Relaxed point defects in Ta2W2O11 (R-3m)

Each is one defect in a periodic cell, named by the atoms that it adds and removes. Nearby atoms may have rearranged, and its site needn't be the most stable one. Unless it was free, the lattice is the bulk crystal's, which may come from another functional.

Se in place of one Ta atom (O44SeTa7W8, charge +1), loosely relaxed in r2SCAN+rVV10:
60
Lattice="-5.644 -3.2586 8.3274 0 6.5172 8.3274 -5.644 3.2586 -8.3274" pbc="T T T"
O -6.895 2.545 -6.206
O -4.418 2.561 -6.241
O -5.671 4.708 -6.192
Se -5.645 3.257 -5.078
O -5.63 1.757 -4.17
O -4.349 3.998 -4.162
O -6.932 3.979 -4.132
O -9.917 0.789 -1.929
O -7.008 0.793 -1.897
O -4.274 0.794 -1.898
O -1.358 0.78 -1.918
O -8.481 3.322 -1.875
O -2.827 3.311 -1.891
O -7.094 5.677 -1.896
O -4.188 5.665 -1.889
O -5.643 8.203 -1.921
W -8.477 1.626 -1.274
W -2.802 1.62 -1.274
W -5.639 6.535 -1.273
O -5.65 3.255 -0.481
O -8.513 1.591 0.459
O -2.778 1.6 0.459
O -5.646 6.568 0.46
W -5.642 3.26 1.246
O -4.173 4.109 1.845
O -5.632 1.569 1.858
O -7.104 4.112 1.854
Ta -5.642 0.014 3.162
Ta -8.453 4.879 3.161
Ta -2.83 4.881 3.157
O -7.097 0.79 4.126
O -4.189 0.79 4.13
O -8.511 3.231 4.123
O -2.776 3.225 4.115
O -7.052 5.745 4.129
O -4.237 5.722 4.138
Ta -8.513 1.6 5.133
Ta -2.768 1.601 5.132
Ta -5.64 6.573 5.131
O -7.115 2.409 6.334
O -4.159 2.428 6.34
O -5.64 4.969 6.358
W -5.642 3.262 6.939
O -5.643 -0.217 7.978
O -8.641 4.982 7.977
O -2.639 4.993 7.979
O -5.64 3.25 8.655
W -5.645 -0.129 9.699
W -8.587 4.967 9.699
W -2.709 4.954 9.7
O -7.073 0.825 10.191
O -4.208 0.806 10.198
O -2.803 3.244 10.204
O -8.494 3.263 10.225
O -7.054 5.731 10.202
O -4.241 5.725 10.199
O -5.644 4.889 12.45
O -7.056 2.439 12.454
O -4.229 2.441 12.45
Ta -5.641 3.258 13.439

Se in place of one Ta atom (O44SeTa7W8, charge -1), loosely relaxed in r2SCAN+rVV10:
60
Lattice="-5.644 -3.2586 8.3274 0 6.5172 8.3274 -5.644 3.2586 -8.3274" pbc="T T T"
Se -5.642 3.256 -4.98
O -5.626 1.725 -4.074
O -6.946 3.959 -4.094
O -4.326 4.016 -4.079
O -7.02 0.827 -1.871
O -4.282 0.794 -1.858
O -2.83 3.305 -1.877
O -7.124 5.677 -1.938
O -4.209 5.656 -1.864
O -9.918 0.783 -1.814
O -1.359 0.77 -1.793
O -5.632 8.196 -1.821
W -8.466 1.687 -1.251
W -5.676 6.491 -1.257
W -2.83 1.635 -1.224
O -5.676 3.285 -0.447
O -8.399 1.744 0.475
O -2.903 1.688 0.5
O -5.708 6.412 0.469
W -5.653 3.269 1.29
O -7.045 -0.744 1.907
O -5.641 1.586 1.904
O -4.198 4.111 1.908
O -7.09 4.1 1.961
O -2.918 6.514 1.964
Ta -5.676 -0.035 3.149
Ta -8.494 4.909 3.193
Ta -2.805 4.944 3.154
O -4.18 0.776 4.08
O -2.748 3.226 4.065
O -5.664 -1.618 4.228
O -7.089 0.815 4.153
O -8.522 3.249 4.177
O -9.89 5.717 4.224
O -4.25 5.688 4.199
O -1.423 5.714 4.229
O -7.07 5.759 4.176
Ta -8.496 1.616 5.142
Ta -2.809 1.628 5.066
Ta -5.644 6.548 5.153
O -4.225 2.454 6.27
O -2.86 0.096 6.418
O -7.104 2.379 6.397
O -5.649 4.973 6.427
W -5.66 3.269 6.99
O -8.165 4.683 7.722
O -5.629 -0.006 7.832
O -2.843 4.852 7.81
O -5.559 3.205 8.718
W -8.408 4.861 9.443
W -5.664 0.109 9.573
W -2.918 4.841 9.554
O -9.873 5.749 9.672
O -7.131 1.013 10.146
O -4.166 0.891 10.225
O -2.847 3.156 10.217
O -4.404 5.689 10.159
O -1.551 5.705 10.195
O -5.748 -1.486 10.266
Ta -5.649 3.27 13.556

Se in place of one Ta atom (O44SeTa7W8, atomic moments summing to 1 μB), loosely relaxed in r2SCAN+rVV10:
60
Lattice="-5.644 -3.2586 8.3274 0 6.5172 8.3274 -5.644 3.2586 -8.3274" pbc="T T T"
Se -5.638 3.234 -5.022
O -4.247 3.91 -4.177
O -6.862 3.861 -3.921
O -7.013 0.91 -1.999
O -4.259 5.636 -1.965
O -9.91 0.793 -1.899
O -4.273 0.82 -1.927
O -1.359 0.775 -1.882
O -2.808 3.327 -1.88
O -5.63 8.209 -1.882
W -2.811 1.636 -1.271
W -8.476 1.681 -1.287
W -5.67 6.521 -1.283
O -5.656 3.27 -0.477
O -8.42 1.601 0.44
O -5.628 6.507 0.446
O -2.852 1.632 0.458
W -5.642 3.261 1.254
O -10.079 -0.638 1.78
O -5.631 1.574 1.871
O -7.098 4.101 1.877
O -4.185 4.111 1.869
O -7.115 -0.747 1.956
O -2.957 6.569 2.024
O -1.485 -0.718 2.087
O -0.149 1.715 2.21
Ta -5.641 -0.007 3.148
Ta -8.476 4.889 3.149
Ta -2.81 4.89 3.155
O -2.663 3.162 4.014
O -4.108 0.729 4.052
O -8.527 3.223 4.106
O -7.05 5.717 4.135
O -5.521 8.169 4.056
O -5.65 -1.625 4.159
O -7.014 0.846 4.182
O -4.24 5.581 4.236
O -1.409 5.689 4.171
Ta -8.497 1.606 5.117
Ta -2.76 1.597 5.087
Ta -5.635 6.544 5.117
O -4.244 2.496 6.168
O -7.168 2.456 6.388
O -2.925 0.138 6.512
O -1.523 2.461 6.451
O -5.717 5.033 6.461
W -5.667 3.294 6.931
O -5.653 -0.216 7.942
O -8.499 4.874 7.923
O -2.701 4.956 7.905
O -5.553 3.192 8.647
W -2.83 4.917 9.633
W -8.595 4.968 9.649
W -5.684 0.006 9.66
O -7.117 1.012 10.102
O -4.393 5.675 10.115
O -4.189 0.866 10.178
O -2.816 3.207 10.196
O -4.23 2.447 12.484
Ta -5.639 3.264 13.48
